Relaxed surfaces of BiAlSi7Zn7Cu16Te32 (Cm)

Miller indices refer to the conventional cell with roughly a = 16.9 Å, b = 16.9 Å, c = 11.9 Å, beta = 90.0°. A slab's termination, or an adsorbate's site, needn't be the most stable one. Unless it was free, the lattice is the bulk crystal's, which may come from another functional.

A (001) slab (1 Al, 1 Bi, 16 Cu, 7 Si, 32 Te and 7 Zn atoms), relaxed in r2SCAN with the first 24 atoms held:
64
Lattice="12.0205 0 0 -0.0609 12.0204 0 0 0 26.4424" pbc="T T F"
Te 4.458 1.582 11.733
Te 1.54 4.486 11.734
Te 10.4 7.554 11.733
Te 7.481 10.458 11.734
Te 10.452 1.56 11.757
Te 7.521 4.477 11.767
Te 4.413 7.569 11.778
Te 1.5 10.468 11.761
Cu 8.978 0.01 13.156
Cu 5.979 3.037 13.21
Cu 11.995 3.042 13.156
Cu 2.97 6.015 13.214
Cu 8.953 6.026 13.21
Cu -0.036 8.967 13.15
Cu 5.96 9.02 13.214
Cu 2.993 12.011 13.15
Te 1.611 1.612 14.471
Te 10.356 10.401 14.471
Te 7.442 1.469 14.643
Te 10.529 4.571 14.643
Te 1.397 7.453 14.644
Te 4.514 10.585 14.644
Te 4.529 4.58 14.66
Te 7.403 7.468 14.66
Te 7.243 1.134 8.169
Te 10.863 4.771 8.169
Te 1.875 1.749 8.38
Te 10.22 10.137 8.38
Cu 9.686 0.559 8.536
Cu 11.45 2.332 8.536
Te 1.605 7.621 8.649
Te 4.347 10.376 8.649
Te 4.739 4.346 8.737
Te 7.638 7.259 8.737
Si 9.405 2.602 9.499
Cu 7.051 3.193 9.544
Cu 8.803 4.953 9.544
Cu 0.417 9.757 9.477
Cu 2.205 11.554 9.477
Zn 11.798 0.221 9.784
Zn 0.059 6.072 10.136
Zn 5.888 11.931 10.136
Si 3.096 3.116 10.192
Si 8.859 8.909 10.192
Si 2.992 8.983 10.224
Zn 5.924 6.066 10.339
Si 5.964 0.029 16.252
Zn 3.025 2.908 16.269
Al 8.903 3.102 16.294
Si 11.961 6.057 16.252
Zn 9.067 8.98 16.269
Zn 2.867 9.107 16.298
Bi 11.925 0.095 16.421
Si 5.939 6.051 16.361
Cu 3.631 5.507 16.895
Cu 6.471 8.361 16.895
Te 1.396 4.577 17.728
Te 7.39 10.602 17.728
Te 4.553 1.385 17.787
Te 7.378 4.619 17.819
Te 10.598 7.461 17.787
Te 4.401 7.581 18.045
Te 10.187 1.825 18.107
Te 1.527 10.44 18.069
